Relaxed structures from a DFT study of C at the coincidence interface of Cu(001) with TiN(001)

They can include metastable forms and reference structures, such as a clean host or a free molecule. Learned potentials proposed many of the starting structures, and made any amorphous part.

A slab (CCu105N36Ti36), relaxed in r2SCAN with the first 31 atoms held:
178
Lattice="-7.5849 5.0566 0 -5.0566 -7.5849 0 0 0 35.75" pbc="T T F"
Ti -5.434 -5.484 12.796
N -3.381 -5.057 12.801
Ti -8.009 -3.838 12.8
Ti -3.754 -2.96 12.795
Ti -10.541 -2.147 12.797
Ti -6.322 -1.265 12.835
Ti -2.104 -0.383 12.797
N -0.001 -0.001 12.756
Ti -8.89 0.43 12.795
Ti -4.635 1.309 12.8
N -2.529 1.681 12.799
N -9.263 2.527 12.801
Ti -7.211 2.954 12.796
N -5.06 3.374 12.799
N -5.921 -3.395 12.881
N -8.451 -1.667 12.879
N -4.193 -0.863 12.879
N -6.724 0.865 12.881
Cu -6.232 -3.709 14.977
Cu -8.767 -1.352 14.977
Cu -3.877 -1.178 14.977
Cu -6.413 1.179 14.977
Cu -6.346 -6.317 15.24
Cu -1.272 -1.289 15.243
Cu -11.373 -1.241 15.243
Cu -6.299 3.787 15.24
Cu -8.835 -3.83 15.317
Cu -3.756 -3.778 15.316
Cu -8.888 1.248 15.316
Cu -3.809 1.3 15.317
Cu -6.322 -1.265 15.42
C -6.322 -1.264 5.393
N -5.482 -5.472 6.494
N -8.014 -3.799 6.511
N -3.788 -2.955 6.51
N -10.53 -2.106 6.495
N -2.115 -0.424 6.496
N -8.858 0.426 6.51
N -4.631 1.27 6.512
N -7.163 2.942 6.494
Ti -5.885 -3.436 6.581
Ti -8.496 -1.703 6.581
Ti -4.149 -0.828 6.581
Ti -0.002 -0.001 6.641
Ti -6.76 0.907 6.581
Ti -7.602 -5.886 6.651
Ti -3.361 -5.04 6.65
Ti -1.699 -2.546 6.65
N -6.323 -1.265 6.698
Ti -5.043 3.356 6.65
N -3.369 -5.055 8.605
N -5.897 -3.384 8.612
N -1.691 -2.531 8.605
N -8.442 -1.69 8.613
Ti -6.322 -1.265 8.608
N -4.204 -0.84 8.613
N -0.002 -0.001 8.592
N -6.748 0.854 8.612
N -2.532 1.688 8.606
N -5.057 3.367 8.606
Ti -5.478 -5.479 8.661
Ti -7.993 -3.774 8.661
Ti -3.814 -2.935 8.661
Ti -10.536 -2.111 8.661
Ti -2.109 -0.419 8.661
Ti -8.832 0.405 8.661
Ti -4.652 1.245 8.661
Ti -7.168 2.949 8.661
Ti -1.691 -2.53 10.702
Ti -10.954 0 10.702
Ti -0.002 -0.001 10.703
Ti -2.533 1.688 10.704
Ti -5.056 3.367 10.704
N -5.478 -5.474 10.763
N -8.005 -3.789 10.773
Ti -5.904 -3.371 10.755
N -3.799 -2.948 10.771
N -10.53 -2.11 10.764
Ti -8.428 -1.686 10.757
N -6.323 -1.265 10.779
Ti -4.218 -0.844 10.757
N -2.115 -0.42 10.764
N -8.847 0.418 10.771
Ti -6.742 0.841 10.755
N -4.64 1.259 10.774
N -7.168 2.944 10.763
Cu -7.554 -5.036 17
Cu -5.082 -5.043 16.962
Cu -7.584 -2.554 16.997
Cu -10.1 -2.506 16.962
Cu -5.033 -2.526 16.999
Cu -2.551 -2.497 17.002
Cu -10.094 -0.032 17.002
Cu -7.612 -0.004 16.998
Cu -5.062 0.024 17.001
Cu -2.545 -0.024 16.964
Cu -0.002 -0.001 16.988
Cu -7.564 2.513 16.962
Cu -5.091 2.506 17.002
Cu -6.325 -6.327 18.771
Cu -8.862 -3.797 18.778
Cu -6.313 -3.789 18.788
Cu -3.792 -3.805 18.777
Cu -11.386 -1.262 18.769
Cu -8.847 -1.276 18.787
Cu -6.324 -1.266 18.784
Cu -3.798 -1.255 18.79
Cu -1.26 -1.269 18.772
Cu -8.855 1.276 18.778
Cu -6.335 1.259 18.79
Cu -3.782 1.268 18.78
Cu -6.32 3.798 18.771
Cu -7.583 -5.054 20.573
Cu -5.06 -5.064 20.57
Cu -10.123 -2.524 20.569
Cu -7.59 -2.535 20.576
Cu -5.053 -2.533 20.573
Cu -2.534 -2.529 20.574
Cu -10.114 -0.004 20.57
Cu -7.596 -0.001 20.573
Cu -5.059 0.005 20.571
Cu -2.522 -0.003 20.571
Cu -0.001 0.001 20.57
Cu -7.584 2.535 20.573
Cu -5.061 2.528 20.571
Cu -6.325 -1.265 22.346
Cu -6.321 -6.322 22.365
Cu -8.857 -3.792 22.355
Cu -6.32 -3.794 22.36
Cu -3.794 -3.8 22.362
Cu -11.381 -1.264 22.365
Cu -8.855 -1.268 22.366
Cu -3.796 -1.264 22.356
Cu -1.264 -1.264 22.358
Cu -8.855 1.265 22.356
Cu -6.325 1.265 22.356
Cu -3.79 1.264 22.352
Cu -6.323 3.796 22.365
Cu -7.592 -5.053 24.147
Cu -7.583 -2.531 24.146
Cu -5.059 -2.525 24.144
Cu -2.531 -2.525 24.147
Cu -7.586 -0.002 24.143
Cu -5.061 -0.001 24.142
Cu -2.533 -0.001 24.145
Cu -7.59 2.524 24.148
Cu -5.059 2.523 24.144
Cu -5.061 -5.055 24.157
Cu -10.115 -2.53 24.157
Cu -10.113 0.001 24.156
Cu -0.004 -0.002 24.157
Cu -6.326 -6.32 25.943
Cu -8.857 -3.789 25.947
Cu -6.319 -3.796 25.948
Cu -3.795 -3.792 25.944
Cu -11.381 -1.264 25.94
Cu -8.85 -1.267 25.945
Cu -6.322 -1.266 25.94
Cu -3.796 -1.262 25.941
Cu -1.263 -1.261 25.947
Cu -8.857 1.259 25.947
Cu -6.326 1.26 25.94
Cu -3.797 1.264 25.939
Cu -6.324 3.79 25.944
Cu -7.602 -5.055 27.677
Cu -5.087 -5.032 27.708
Cu -10.091 -2.553 27.708
Cu -7.574 -2.532 27.678
Cu -5.054 -2.518 27.677
Cu -2.529 -2.515 27.677
Cu -10.093 0.025 27.708
Cu -7.578 -0.005 27.678
Cu -5.06 0 27.675
Cu -2.542 0.003 27.678
Cu -0.028 -0.028 27.706
Cu -7.59 2.514 27.679
Cu -5.065 2.516 27.676
Cu -11.384 -1.266 29.243
